Relaxed point defects in Al4TiO8 (C2/m)

Each is one defect in a periodic cell, named by the atoms that it adds and removes. Nearby atoms may have rearranged, and its site needn't be the most stable one. Unless it was free, the lattice is the bulk crystal's, which may come from another functional.

Pd in place of one Al atom (Al31O64PdTi8, charge +1), loosely relaxed in r2SCAN:
104
Lattice="5.1459 -5.8694 -7.6846 -5.1459 -5.8694 7.6846 -6.5777 -5.8694 -7.6827" pbc="T T T"
Al -0.23 -10.242 -12.588
O -2.094 -10.186 -11.898
O -0.044 -8.801 -11.207
Pd -1.886 -11.737 -10.583
Al -1.9 -8.749 -10.532
O -3.728 -8.791 -10.115
O -3.794 -11.74 -10.038
Al -4.68 -13.242 -9.89
Al -4.679 -10.237 -9.89
Al 1.206 -8.801 -9.919
O -1.567 -10.199 -9.406
O -1.535 -7.328 -9.423
O -5.441 -16.143 -8.319
O -5.449 -13.214 -8.317
O -5.449 -10.265 -8.317
O 0.436 -8.816 -8.333
O -5.441 -7.335 -8.319
Ti -0.696 -7.332 -7.683
Ti -0.68 -10.267 -7.624
O -1.846 -11.74 -7.04
O -1.844 -8.809 -7.038
O -1.846 -5.87 -7.046
O -5.752 -14.662 -5.956
O -5.752 -8.819 -5.957
O -5.753 -11.739 -5.95
O 0.13 -10.277 -5.931
O 0.136 -7.337 -5.944
O -5.769 -5.871 -5.924
Al -2.641 -11.74 -5.464
Al -2.635 -8.809 -5.464
Al 3.188 -7.348 -5.495
Al -2.625 -5.87 -5.47
Al 3.187 -4.392 -5.495
O -3.568 -13.207 -5.269
O -3.568 -10.272 -5.269
O 2.284 -8.815 -5.254
O -3.561 -7.335 -5.274
O -3.562 -4.405 -5.274
O 2.306 -5.87 -5.218
Al -5.395 -13.2 -4.866
Al -5.395 -10.281 -4.865
Al -5.375 -7.37 -4.904
Al 0.464 -8.799 -4.836
Al 0.463 -5.87 -4.847
O -7.245 -13.196 -4.177
O -1.382 -11.739 -4.181
O -7.245 -10.283 -4.178
O -1.378 -8.805 -4.183
O -7.241 -7.426 -4.211
O -1.376 -5.87 -4.182
O -5.193 -11.74 -3.517
O 0.663 -10.274 -3.5
O -5.19 -8.806 -3.523
O 0.662 -7.341 -3.506
O -5.14 -5.87 -3.525
O 0.662 -4.399 -3.505
Al -7.037 -11.739 -2.829
Al -1.186 -10.272 -2.832
Al -7.047 -8.863 -2.847
Al -1.18 -7.336 -2.833
Al -1.18 -4.401 -2.834
O -3.01 -13.206 -2.435
O -8.867 -11.74 -2.418
O -3.009 -10.271 -2.435
O -8.875 -8.818 -2.43
O -3.005 -7.343 -2.435
O -3.005 -4.397 -2.435
Al -9.806 -13.198 -2.213
Al -3.937 -11.739 -2.233
Al -9.805 -10.282 -2.213
Al -3.941 -8.808 -2.235
Al -3.896 -5.87 -2.188
O -0.838 -11.739 -1.743
O -6.68 -10.283 -1.737
O -0.837 -8.805 -1.748
O -6.715 -7.411 -1.725
O -0.841 -5.869 -1.746
O -0.837 -2.934 -1.748
O -4.729 -5.871 -0.652
O -4.697 -11.74 -0.642
O -4.71 -8.793 -0.648
Ti -0.009 -11.739 -0.013
Ti -5.841 -10.277 0.002
Ti -0.028 -8.8 -0.01
Ti -0.015 -5.87 0
Ti -0.027 -2.94 -0.011
Ti -5.826 -7.342 0.059
O -1.167 -10.274 0.63
O -6.99 -8.801 0.646
O -1.168 -7.336 0.639
O -1.168 -4.404 0.639
O -1.167 -1.467 0.63
O -5.01 -10.271 1.74
O -5.016 -7.332 1.753
Al -7.781 -8.801 2.22
Al -1.928 -7.331 2.226
Al -1.929 -4.409 2.225
O -2.862 -8.793 2.43
O -2.86 -5.87 2.439
Al -4.682 -8.811 2.848
Al -4.676 -5.87 2.866
O -6.525 -8.804 3.501
O -4.484 -7.334 4.183
Al -6.332 -7.335 4.852

Pd in place of one Al atom (Al31O64PdTi8, charge -3), loosely relaxed in r2SCAN:
104
Lattice="5.1459 -5.8694 -7.6846 -5.1459 -5.8694 7.6846 -6.5777 -5.8694 -7.6827" pbc="T T T"
Al -0.237 -10.282 -12.531
O -2.112 -10.274 -11.855
O -0.071 -8.811 -11.189
Al -1.894 -11.745 -10.492
Al -1.881 -8.825 -10.519
O -3.733 -11.745 -10.087
O -3.717 -8.798 -10.09
Al -4.643 -13.224 -9.889
Al -4.642 -10.266 -9.889
Al 1.176 -8.812 -9.894
O -1.486 -7.399 -9.515
O -1.575 -10.286 -9.422
O -5.441 -16.153 -8.324
O -5.41 -13.227 -8.303
O -5.411 -10.262 -8.303
O 0.411 -8.841 -8.32
O -5.44 -7.337 -8.324
Ti -6.557 -11.745 -7.668
Ti -0.685 -10.251 -7.69
Ti 5.136 -5.875 -7.67
Ti -0.904 -7.269 -7.623
O -1.845 -11.745 -7.028
O -1.903 -8.871 -7.028
O -5.812 -14.663 -5.937
O -5.731 -11.745 -5.928
O 0.141 -10.286 -5.927
O -5.813 -8.828 -5.937
O 0.199 -7.374 -5.938
O -5.811 -5.876 -5.938
Pd -2.266 -5.876 -5.907
Al -2.634 -11.745 -5.47
Al 3.208 -7.346 -5.452
Al 3.208 -4.405 -5.452
Al -2.653 -8.769 -5.436
O -3.564 -13.206 -5.241
O -3.563 -10.284 -5.241
O 2.318 -8.832 -5.233
O -3.673 -7.457 -5.163
O 2.302 -5.876 -5.223
O -3.673 -4.294 -5.161
Al 0.471 -8.807 -4.856
Al 0.425 -5.876 -4.891
Al -5.382 -13.215 -4.829
Al -5.381 -10.276 -4.829
Al -5.383 -7.339 -4.847
O -7.236 -13.198 -4.193
O -1.387 -11.745 -4.164
O -7.236 -10.292 -4.193
O -1.368 -8.831 -4.162
O -7.258 -7.347 -4.17
O -1.254 -5.875 -4.019
O -5.181 -11.745 -3.5
O 0.666 -10.293 -3.491
O -5.217 -8.809 -3.505
O 0.701 -7.4 -3.475
O -5.238 -5.876 -3.491
O 0.701 -4.351 -3.474
Al -7.02 -11.744 -2.788
Al -1.201 -10.272 -2.827
Al -7.027 -8.796 -2.834
Al -1.173 -7.325 -2.836
Al -1.173 -4.424 -2.836
O -8.875 -11.745 -2.456
O -3.033 -13.206 -2.397
O -3.033 -10.283 -2.397
O -8.863 -8.823 -2.406
O -3.001 -7.353 -2.391
O -3.001 -4.397 -2.391
Al -3.928 -5.876 -2.271
Al -9.797 -13.207 -2.216
Al -9.798 -10.284 -2.217
Al -3.97 -8.808 -2.209
Al -3.985 -11.744 -2.146
O -6.633 -10.222 -1.83
O -0.854 -11.744 -1.733
O -0.841 -8.808 -1.73
O -6.722 -7.335 -1.738
O -0.805 -5.875 -1.673
O -0.841 -2.942 -1.73
O -4.709 -5.876 -0.678
O -4.756 -11.744 -0.577
O -4.734 -8.779 -0.636
O -7.355 -11.746 -0.149
Ti -0.013 -8.808 0.013
Ti -5.831 -7.372 -0.006
Ti -0.013 -2.941 0.012
Ti -6.05 -10.351 0.061
O -1.178 -10.275 0.639
O -1.159 -7.329 0.637
O -1.159 -4.422 0.637
O -1.178 -1.476 0.639
O -7.05 -8.75 0.657
O -4.948 -10.247 1.747
O -5.005 -7.335 1.757
Al -7.799 -8.851 2.25
Al -1.906 -7.332 2.228
Al -1.906 -4.419 2.228
O -2.847 -5.876 2.427
O -2.828 -8.789 2.451
Al -4.676 -8.814 2.828
Al -4.685 -5.876 2.836
O -6.514 -8.789 3.524
O -4.48 -7.327 4.194
Al -6.346 -7.346 4.858

Pd in place of one Al atom (Al31O64PdTi8, charge -2, atomic moments summing to 2.8 μB), loosely relaxed in r2SCAN:
104
Lattice="5.1459 -5.8694 -7.6846 -5.1459 -5.8694 7.6846 -6.5777 -5.8694 -7.6827" pbc="T T T"
Al -0.244 -10.259 -12.557
O -2.071 -10.052 -11.947
O -0.015 -8.767 -11.205
Al -1.904 -8.741 -10.55
Pd -1.904 -11.739 -10.534
O -3.745 -8.788 -10.123
O -3.927 -11.739 -9.987
Al -4.711 -13.244 -9.882
Al -4.711 -10.235 -9.881
Al 1.21 -8.792 -9.899
O -1.535 -7.305 -9.432
O -1.515 -10.034 -9.336
O -5.432 -16.15 -8.327
O -5.461 -13.23 -8.308
O -5.461 -10.247 -8.307
O 0.504 -8.765 -8.296
O -5.432 -7.328 -8.327
Ti -0.71 -10.267 -7.706
Ti -0.694 -7.345 -7.683
Ti 5.114 -5.869 -7.683
O -1.858 -11.74 -7.064
O -1.846 -8.773 -7.019
O -1.852 -5.869 -7.036
O -5.701 -14.653 -5.967
O -5.702 -8.825 -5.966
O -5.726 -11.739 -5.948
O 0.115 -10.269 -5.929
O 0.14 -7.321 -5.932
O -5.791 -5.87 -5.932
Al -2.617 -11.739 -5.485
Al -2.635 -8.806 -5.467
Al 3.207 -7.359 -5.46
Al -2.643 -5.87 -5.471
Al 3.209 -4.379 -5.46
O -3.549 -13.197 -5.272
O -3.549 -10.281 -5.272
O -3.562 -7.345 -5.299
O -3.562 -4.394 -5.299
O 2.267 -8.819 -5.245
O 2.322 -5.869 -5.188
Al -5.378 -13.201 -4.87
Al -5.377 -10.278 -4.869
Al 0.447 -8.809 -4.861
Al -5.389 -7.351 -4.872
Al 0.468 -5.87 -4.836
O -7.217 -7.559 -4.264
O -7.241 -13.169 -4.184
O -1.384 -11.739 -4.185
O -7.241 -10.309 -4.185
O -1.39 -8.805 -4.18
O -1.395 -5.869 -4.177
O -5.006 -5.869 -3.624
O -5.178 -11.738 -3.521
O 0.653 -10.28 -3.499
O -5.161 -8.841 -3.519
O 0.636 -7.357 -3.509
O 0.636 -4.383 -3.509
Al -7.05 -8.869 -2.866
Al -7.036 -11.739 -2.839
Al -1.179 -10.273 -2.829
Al -1.183 -7.344 -2.825
Al -1.184 -4.394 -2.825
O -3.003 -13.2 -2.445
O -8.874 -11.739 -2.433
O -3.003 -10.278 -2.445
O -8.892 -8.821 -2.44
O -3 -7.355 -2.422
O -3 -4.384 -2.422
Al -9.817 -13.195 -2.213
Al -3.932 -11.739 -2.231
Al -9.817 -10.284 -2.213
Al -3.935 -8.818 -2.214
Al -3.903 -5.87 -2.243
O -0.857 -11.739 -1.751
O -6.682 -10.303 -1.748
O -0.847 -8.811 -1.75
O -6.662 -7.575 -1.654
O -0.851 -5.87 -1.75
O -0.847 -2.928 -1.75
O -4.714 -5.871 -0.688
O -4.68 -11.739 -0.648
O -4.642 -8.844 -0.612
Ti -5.839 -10.278 0.002
Ti -0.023 -8.813 0.013
Ti -5.854 -7.358 -0.022
Ti -0.015 -5.869 0.004
Ti -0.024 -2.925 0.013
O -1.204 -10.269 0.64
O -1.204 -1.471 0.641
O -6.991 -8.837 0.666
O -1.185 -7.336 0.659
O -1.185 -4.404 0.659
O -5.006 -10.288 1.753
O -5.03 -7.339 1.756
Al -7.781 -8.802 2.217
Al -1.938 -7.334 2.23
Al -1.938 -4.406 2.23
O -2.879 -8.79 2.44
O -2.867 -5.87 2.448
Al -4.698 -8.801 2.823
Al -4.695 -5.871 2.824
O -6.536 -8.803 3.505
O -4.493 -7.33 4.186
Al -6.326 -7.335 4.855

Pd in place of one Al atom (Al31O64PdTi8, atomic moments summing to 1 μB), loosely relaxed in r2SCAN:
104
Lattice="5.1459 -5.8694 -7.6846 -5.1459 -5.8694 7.6846 -6.5777 -5.8694 -7.6827" pbc="T T T"
Al -0.238 -10.257 -12.563
O -2.09 -10.156 -11.879
O -0.031 -8.79 -11.201
Pd -1.896 -11.744 -10.558
Al -1.897 -8.729 -10.52
O -3.737 -8.787 -10.116
O -3.827 -11.741 -10.006
Al -4.686 -13.243 -9.892
Al -4.684 -10.238 -9.894
Al 1.206 -8.798 -9.899
O -1.529 -7.295 -9.422
O -1.529 -10.048 -9.324
O -5.445 -16.151 -8.32
O -5.455 -13.227 -8.314
O -5.458 -10.271 -8.322
O 0.488 -8.773 -8.292
O -5.441 -7.33 -8.326
Ti -0.716 -10.269 -7.68
Ti -0.689 -7.354 -7.679
Ti 5.127 -5.876 -7.691
O -1.857 -11.748 -7.058
O -1.844 -8.768 -7.012
O -1.847 -5.86 -7.042
O -5.745 -14.669 -5.951
O -5.737 -11.751 -5.956
O -5.7 -8.843 -5.993
O 0.102 -10.272 -5.924
O 0.136 -7.32 -5.934
O -5.788 -5.874 -5.927
Al -2.628 -11.747 -5.473
Al -2.641 -8.804 -5.454
Al 3.195 -7.374 -5.495
Al -2.631 -5.874 -5.47
Al 3.206 -4.399 -5.47
O -3.561 -13.211 -5.273
O -3.552 -10.282 -5.27
O 2.262 -8.83 -5.273
O -3.571 -7.334 -5.273
O -3.567 -4.407 -5.277
O 2.321 -5.883 -5.21
Al -5.385 -13.207 -4.862
Al -5.379 -10.29 -4.872
Al 0.45 -8.807 -4.857
Al -5.4 -7.38 -4.9
Al 0.468 -5.868 -4.845
O -7.226 -7.563 -4.297
O -7.243 -13.193 -4.178
O -1.384 -11.747 -4.179
O -7.241 -10.314 -4.192
O -1.387 -8.799 -4.17
O -1.384 -5.868 -4.177
O -5.118 -5.878 -3.551
O -5.181 -11.743 -3.524
O 0.653 -10.279 -3.497
O -5.172 -8.832 -3.535
O 0.654 -7.346 -3.503
O 0.661 -4.401 -3.511
Al -7.053 -8.86 -2.885
Al -7.036 -11.732 -2.836
Al -1.184 -10.274 -2.831
Al -1.182 -7.341 -2.831
Al -1.183 -4.404 -2.835
O -3.004 -13.206 -2.436
O -8.872 -11.738 -2.426
O -3.005 -10.276 -2.433
O -8.884 -8.823 -2.44
O -3.006 -7.347 -2.426
O -3.008 -4.396 -2.426
Al -9.813 -13.195 -2.222
Al -3.935 -11.741 -2.232
Al -9.813 -10.282 -2.217
Al -3.941 -8.814 -2.233
Al -3.91 -5.873 -2.209
O -6.682 -10.277 -1.753
O -0.83 -2.939 -1.754
O -0.841 -11.742 -1.744
O -0.839 -8.81 -1.74
O -6.701 -7.455 -1.729
O -0.842 -5.873 -1.743
O -4.736 -5.871 -0.665
O -4.69 -11.728 -0.642
O -4.699 -8.805 -0.644
Ti -5.846 -10.291 -0.008
Ti -0.026 -8.807 0
Ti -5.846 -7.357 0.02
Ti -0.009 -5.873 0
Ti -0.015 -2.937 -0.005
O -1.171 -10.277 0.639
O -6.995 -8.811 0.646
O -1.166 -7.34 0.644
O -1.16 -4.407 0.641
O -1.174 -1.479 0.615
O -5.006 -10.275 1.738
O -5.027 -7.336 1.743
Al -7.782 -8.81 2.217
Al -1.929 -7.336 2.228
Al -1.934 -4.413 2.221
O -2.86 -8.801 2.431
O -2.864 -5.876 2.429
Al -4.687 -8.808 2.829
Al -4.688 -5.865 2.837
O -6.528 -8.81 3.499
O -4.488 -7.335 4.175
Al -6.33 -7.34 4.849

Pd in place of one Al atom (Al31O64PdTi8, charge +3, atomic moments summing to 1.7 μB), loosely relaxed in r2SCAN:
104
Lattice="5.1459 -5.8694 -7.6846 -5.1459 -5.8694 7.6846 -6.5777 -5.8694 -7.6827" pbc="T T T"
Al -0.277 -10.243 -12.422
O -2.099 -10.28 -11.85
O -0.023 -8.812 -11.174
Al -1.902 -11.739 -10.461
Al -1.912 -8.799 -10.494
O -3.724 -11.739 -10.098
O -3.723 -8.784 -10.097
Al -4.631 -13.217 -9.903
Al -4.631 -10.261 -9.903
Al 1.231 -8.795 -9.878
O -1.551 -10.256 -9.416
O -1.521 -7.319 -9.441
O -5.391 -13.222 -8.299
O -5.391 -10.255 -8.299
O 0.437 -8.793 -8.307
O -5.23 -7.202 -8.18
Ti -0.724 -10.296 -7.676
Ti -0.679 -7.378 -7.682
Ti -6.532 -14.626 -7.624
Ti -6.49 -11.739 -7.649
Ti -6.532 -8.853 -7.624
O -2.079 -5.87 -7.339
O -1.866 -8.779 -7.071
O -1.873 -11.739 -7.043
Pd -4.025 -5.869 -6.806
O -5.764 -14.695 -5.908
O -5.699 -11.738 -5.946
O 0.093 -10.257 -5.935
O -5.765 -8.782 -5.908
O 0.036 -7.292 -5.918
O -5.748 -5.87 -5.927
Al -2.661 -11.739 -5.46
Al -2.629 -8.719 -5.489
O -3.654 -7.251 -5.4
Al 3.203 -7.338 -5.431
O -3.654 -4.489 -5.4
Al 3.204 -4.4 -5.431
O -3.547 -13.256 -5.259
O -3.547 -10.223 -5.259
O 2.282 -8.805 -5.282
O 2.278 -5.869 -5.26
Al -5.36 -13.213 -4.83
Al -5.36 -10.264 -4.829
Al 0.462 -8.801 -4.848
Al 0.468 -5.869 -4.816
Al -5.423 -7.365 -4.736
O -7.22 -13.21 -4.187
O -1.394 -11.739 -4.175
O -7.22 -10.267 -4.186
O -1.405 -8.783 -4.155
O -7.245 -7.328 -4.165
O -1.243 -5.869 -3.951
O -5.171 -11.739 -3.516
O 0.664 -10.287 -3.503
O -5.169 -8.796 -3.489
O 0.696 -7.382 -3.501
O -5.199 -5.87 -3.487
O 0.696 -4.357 -3.501
Al -7.033 -11.739 -2.869
Al -1.191 -10.266 -2.892
Al -7.058 -8.809 -2.81
Al -1.156 -7.406 -2.789
Al -1.157 -4.334 -2.789
O -2.987 -13.197 -2.389
O -8.849 -11.739 -2.447
O -2.987 -10.281 -2.389
O -8.869 -8.825 -2.412
O -2.976 -7.359 -2.4
O -2.976 -4.381 -2.4
Al -9.797 -13.191 -2.218
Al -3.937 -11.74 -2.202
Al -9.797 -10.288 -2.218
Al -3.915 -8.815 -2.193
Al -3.891 -5.87 -2.237
O -0.81 -11.74 -1.773
O -6.667 -10.29 -1.756
O -0.779 -5.87 -1.762
O -0.732 -8.887 -1.707
O -6.697 -7.353 -1.731
O -0.732 -2.853 -1.707
O -4.717 -5.87 -0.659
O -4.724 -11.739 -0.613
O -4.71 -8.816 -0.622
O -10.375 -10.407 -0.496
Ti -0.238 -11.739 -0.073
Ti -5.826 -10.231 0.002
Ti -5.871 -7.313 0.009
O -7.012 -8.83 0.614
O -1.102 -7.34 0.641
O -1.102 -4.399 0.641
O -1.152 -10.287 0.657
O -1.152 -1.452 0.656
O -5.053 -7.351 1.75
O -5.109 -10.315 1.766
Al -7.775 -8.891 2.196
Al -1.921 -7.337 2.225
Al -1.921 -4.4 2.225
O -2.863 -8.802 2.402
O -2.848 -5.869 2.4
Al -4.683 -8.808 2.837
Al -4.677 -5.87 2.818
O -6.55 -8.826 3.53
O -4.482 -7.322 4.182
Al -6.337 -7.344 4.793

Pd in place of one Al atom (Al31O64PdTi8, charge +2, atomic moments summing to 0.9 μB), loosely relaxed in r2SCAN:
104
Lattice="5.1459 -5.8694 -7.6846 -5.1459 -5.8694 7.6846 -6.5777 -5.8694 -7.6827" pbc="T T T"
Al -0.277 -10.246 -12.425
O -2.098 -10.281 -11.857
O -0.012 -8.824 -11.185
Al -1.902 -11.739 -10.462
Al -1.901 -8.796 -10.494
O -3.729 -11.739 -10.107
O -3.723 -8.788 -10.108
Al -4.634 -13.217 -9.913
Al -4.634 -10.261 -9.913
Al 1.218 -8.794 -9.861
O -1.518 -7.341 -9.462
O -1.557 -10.261 -9.422
O -5.389 -13.221 -8.305
O -5.389 -10.256 -8.305
O 0.414 -8.795 -8.303
O -5.227 -7.211 -8.185
Ti -6.493 -11.739 -7.652
Ti -0.715 -10.275 -7.679
Ti -0.766 -7.323 -7.683
Ti -6.524 -14.629 -7.628
Ti -6.525 -8.85 -7.628
O -2.017 -5.869 -7.263
O -1.889 -8.793 -7.068
O -1.866 -11.739 -7.044
Pd -3.996 -5.869 -6.779
O -5.759 -14.693 -5.913
O -5.694 -11.738 -5.949
O 0.096 -10.263 -5.928
O -5.76 -8.783 -5.913
O 0.049 -7.317 -5.919
O -5.752 -5.87 -5.927
Al -2.654 -11.739 -5.468
Al -2.629 -8.722 -5.483
O -3.651 -7.255 -5.386
Al 3.204 -7.339 -5.437
O -3.652 -4.485 -5.386
Al 3.204 -4.399 -5.437
O -3.547 -13.251 -5.255
O -3.547 -10.227 -5.255
O 2.292 -8.81 -5.28
O 2.282 -5.869 -5.264
Al 0.463 -8.795 -4.863
Al 0.454 -5.87 -4.865
Al -5.358 -13.21 -4.825
Al -5.358 -10.266 -4.825
Al -5.422 -7.362 -4.74
O -7.214 -13.21 -4.196
O -1.397 -11.74 -4.169
O -7.214 -10.267 -4.196
O -7.244 -7.327 -4.172
O -1.407 -8.788 -4.149
O -1.237 -5.87 -3.956
O -5.164 -11.739 -3.516
O 0.664 -10.288 -3.499
O -5.158 -8.784 -3.5
O 0.688 -7.382 -3.5
O -5.198 -5.87 -3.488
O 0.688 -4.357 -3.5
Al -1.194 -10.266 -2.888
Al -7.021 -11.738 -2.844
Al -7.047 -8.811 -2.809
Al -1.157 -7.406 -2.793
Al -1.157 -4.334 -2.793
O -2.991 -13.199 -2.383
O -8.848 -11.739 -2.45
O -2.991 -10.279 -2.383
O -8.869 -8.821 -2.423
O -2.977 -7.359 -2.396
O -2.977 -4.381 -2.397
Al -9.792 -13.192 -2.219
Al -3.943 -11.739 -2.186
Al -9.791 -10.287 -2.219
Al -3.927 -8.815 -2.176
Al -3.896 -5.87 -2.232
O -0.809 -11.74 -1.766
O -6.664 -10.266 -1.778
O -0.781 -5.87 -1.755
O -0.736 -8.885 -1.704
O -6.703 -7.347 -1.738
O -0.736 -2.856 -1.705
O -4.716 -5.869 -0.658
O -4.725 -11.739 -0.607
O -4.731 -8.812 -0.619
O -10.372 -10.398 -0.501
Ti -0.219 -11.739 -0.068
Ti -5.912 -10.285 0.001
Ti -5.861 -7.333 0.006
O -7.034 -8.815 0.617
O -1.099 -7.34 0.638
O -1.099 -4.399 0.638
O -1.146 -10.287 0.653
O -1.147 -1.453 0.653
O -5.097 -10.292 1.765
O -5.049 -7.346 1.756
Al -7.775 -8.887 2.201
Al -1.913 -7.335 2.225
Al -1.913 -4.403 2.226
O -2.854 -8.798 2.404
O -2.844 -5.869 2.399
Al -4.682 -8.815 2.821
Al -4.677 -5.87 2.82
O -6.553 -8.822 3.535
O -4.482 -7.322 4.186
Al -6.34 -7.345 4.796

Ni in place of one Al atom (Al31NiO64Ti8, charge -1, atomic moments summing to 2 μB), loosely relaxed in r2SCAN:
104
Lattice="5.1459 -5.8694 -7.6846 -5.1459 -5.8694 7.6846 -6.5777 -5.8694 -7.6827" pbc="T T T"
Al -0.256 -10.274 -12.529
O -2.079 -10.148 -11.908
O -0.028 -8.78 -11.2
Ni -1.894 -11.739 -10.538
Al -1.901 -8.788 -10.539
O -3.812 -11.74 -10.051
O -3.736 -8.795 -10.114
Al -4.669 -13.215 -9.903
Al -4.669 -10.263 -9.903
Al 1.207 -8.799 -9.9
O -1.521 -10.153 -9.38
O -1.544 -7.325 -9.433
O -5.437 -16.148 -8.325
O -5.447 -13.219 -8.319
O -5.449 -10.26 -8.319
O 0.464 -8.777 -8.306
O -5.437 -7.33 -8.326
Ti -6.58 -14.677 -7.674
Ti -6.574 -11.74 -7.685
Ti -0.734 -10.268 -7.721
Ti -6.58 -8.8 -7.675
Ti -0.711 -7.341 -7.686
Ti 5.13 -5.87 -7.679
O -1.867 -11.739 -7.056
O -1.862 -8.784 -7.034
O -1.861 -5.87 -7.04
O -5.72 -14.665 -5.96
O -5.731 -11.74 -5.951
O -5.72 -8.815 -5.961
O 0.104 -10.269 -5.937
O 0.119 -7.328 -5.937
O -5.772 -5.87 -5.946
Al -2.625 -11.74 -5.47
Al -2.638 -8.803 -5.462
Al 3.223 -7.349 -5.452
Al -2.643 -5.87 -5.463
Al 3.223 -4.39 -5.453
O -3.558 -13.202 -5.265
O -3.557 -10.277 -5.266
O 2.279 -8.812 -5.263
O -3.57 -7.341 -5.277
O -3.57 -4.399 -5.277
O 2.309 -5.87 -5.238
Al -5.386 -13.206 -4.858
Al -5.385 -10.274 -4.859
Al 0.452 -8.81 -4.866
Al -5.402 -7.337 -4.845
Al 0.466 -5.871 -4.847
O -7.241 -13.186 -4.185
O -1.387 -11.739 -4.174
O -7.241 -10.293 -4.186
O -1.391 -8.803 -4.172
O -7.225 -7.462 -4.223
O -1.391 -5.87 -4.171
O -5.103 -5.871 -3.573
O -5.184 -11.739 -3.516
O 0.658 -10.275 -3.504
O -5.173 -8.83 -3.515
O 0.652 -7.347 -3.509
O 0.652 -4.392 -3.51
Al -7.047 -8.822 -2.855
Al -7.039 -11.739 -2.835
Al -1.179 -10.272 -2.829
Al -1.182 -7.34 -2.827
Al -1.182 -4.398 -2.827
O -3.004 -13.203 -2.427
O -8.875 -11.74 -2.429
O -3.004 -10.276 -2.427
O -8.882 -8.815 -2.43
O -3.006 -7.343 -2.413
O -3.006 -4.396 -2.413
Al -9.811 -13.203 -2.223
Al -3.937 -11.739 -2.225
Al -9.811 -10.277 -2.222
Al -3.939 -8.811 -2.215
Al -3.938 -5.87 -2.237
O -0.84 -11.739 -1.74
O -6.69 -10.285 -1.748
O -0.835 -8.807 -1.739
O -6.666 -7.457 -1.696
O -0.834 -5.869 -1.74
O -0.835 -2.932 -1.739
O -4.721 -5.87 -0.658
O -4.706 -11.739 -0.644
O -4.682 -8.832 -0.622
Ti -5.858 -10.267 -0.001
Ti -5.881 -7.341 -0.036
O -1.163 -10.269 0.64
O -1.152 -7.335 0.648
O -1.151 -4.405 0.647
O -1.164 -1.471 0.64
O -7.008 -8.826 0.651
O -5.028 -10.282 1.748
O -5.042 -7.341 1.747
Al -7.784 -8.806 2.223
Al -1.93 -7.336 2.225
Al -1.93 -4.404 2.224
O -2.867 -8.798 2.422
O -2.859 -5.87 2.426
Al -4.694 -8.8 2.819
Al -4.695 -5.87 2.811
O -6.537 -8.806 3.513
O -4.488 -7.333 4.181
Al -6.325 -7.336 4.855

Ni in place of one Al atom (Al31NiO64Ti8, charge +1, atomic moments summing to 1.8 μB), loosely relaxed in r2SCAN:
104
Lattice="5.1459 -5.8694 -7.6846 -5.1459 -5.8694 7.6846 -6.5777 -5.8694 -7.6827" pbc="T T T"
Al -0.226 -10.274 -12.551
O -2.092 -10.263 -11.854
O -0.05 -8.811 -11.195
Ni -1.897 -11.756 -10.571
Al -1.9 -8.803 -10.526
O -3.805 -11.739 -10.089
O -3.722 -8.803 -10.1
Al -4.694 -13.208 -9.901
Al -4.672 -10.258 -9.89
Al 1.212 -8.802 -9.922
O -1.555 -10.302 -9.435
O -1.541 -7.349 -9.424
O -5.437 -16.134 -8.321
O -5.447 -13.218 -8.312
O -5.448 -10.258 -8.309
O 0.422 -8.825 -8.344
O -5.438 -7.334 -8.319
Ti -0.694 -10.275 -7.658
Ti -0.705 -7.335 -7.692
O -1.849 -8.83 -7.056
O -1.856 -5.864 -7.054
O -1.835 -11.76 -7.032
O 0.117 -7.341 -5.955
O -5.771 -14.681 -5.933
O -5.759 -11.741 -5.944
O 0.138 -10.284 -5.947
O -5.768 -8.795 -5.929
O -5.758 -5.863 -5.948
Al -2.645 -11.739 -5.458
Al -2.633 -8.811 -5.474
Al 3.202 -7.331 -5.475
Al -2.635 -5.867 -5.47
Al 3.211 -4.407 -5.467
O -3.576 -13.204 -5.267
O -3.574 -10.27 -5.268
O -3.556 -7.343 -5.292
O -3.555 -4.393 -5.29
O 2.293 -8.804 -5.247
O 2.283 -5.868 -5.247
Al -5.405 -13.21 -4.86
Al -5.403 -10.276 -4.868
Al -5.372 -7.325 -4.878
Al 0.456 -5.869 -4.857
Al 0.464 -8.798 -4.849
O -7.245 -13.207 -4.171
O -1.372 -11.738 -4.185
O -7.249 -10.276 -4.183
O -1.379 -8.816 -4.19
O -7.241 -7.351 -4.173
O -1.38 -5.865 -4.188
O -5.105 -5.87 -3.568
O -5.202 -11.733 -3.511
O 0.677 -10.263 -3.501
O -5.204 -8.781 -3.501
O 0.65 -7.348 -3.519
O 0.657 -4.392 -3.506
Al -7.057 -8.847 -2.881
Al -7.039 -11.748 -2.829
Al -1.18 -10.268 -2.829
Al -1.176 -7.336 -2.836
Al -1.178 -4.399 -2.831
O -3.011 -13.202 -2.435
O -8.862 -11.732 -2.413
O -3.01 -10.272 -2.439
O -8.859 -8.785 -2.406
O -2.996 -7.338 -2.44
O -2.996 -4.392 -2.431
Al -9.791 -13.2 -2.206
Al -3.939 -11.737 -2.234
Al -9.792 -10.265 -2.205
Al -3.923 -8.801 -2.242
Al -3.908 -5.864 -2.238
O -6.705 -7.307 -1.778
O -0.836 -11.734 -1.747
O -6.693 -10.261 -1.746
O -0.84 -8.803 -1.745
O -0.828 -5.868 -1.749
O -0.836 -2.929 -1.745
O -4.734 -8.766 -0.675
O -4.716 -5.899 -0.669
O -4.714 -11.731 -0.65
Ti -0.01 -11.743 -0.008
Ti -5.866 -10.281 -0.004
Ti -0.023 -8.811 -0.002
Ti -0.014 -5.88 -0.001
Ti -0.019 -2.938 -0.006
Ti -5.764 -7.331 0.125
O -1.167 -10.274 0.639
O -6.988 -8.768 0.63
O -1.168 -7.336 0.641
O -1.163 -4.402 0.635
O -1.164 -1.459 0.64
O -5.028 -10.257 1.731
O -4.981 -7.334 1.775
Al -7.78 -8.793 2.214
Al -1.922 -7.338 2.23
Al -1.929 -4.404 2.215
O -2.849 -8.807 2.444
O -2.85 -5.871 2.441
Al -4.668 -8.823 2.873
Al -4.66 -5.854 2.883
O -6.522 -8.789 3.498
O -4.472 -7.333 4.189
Al -6.328 -7.332 4.857
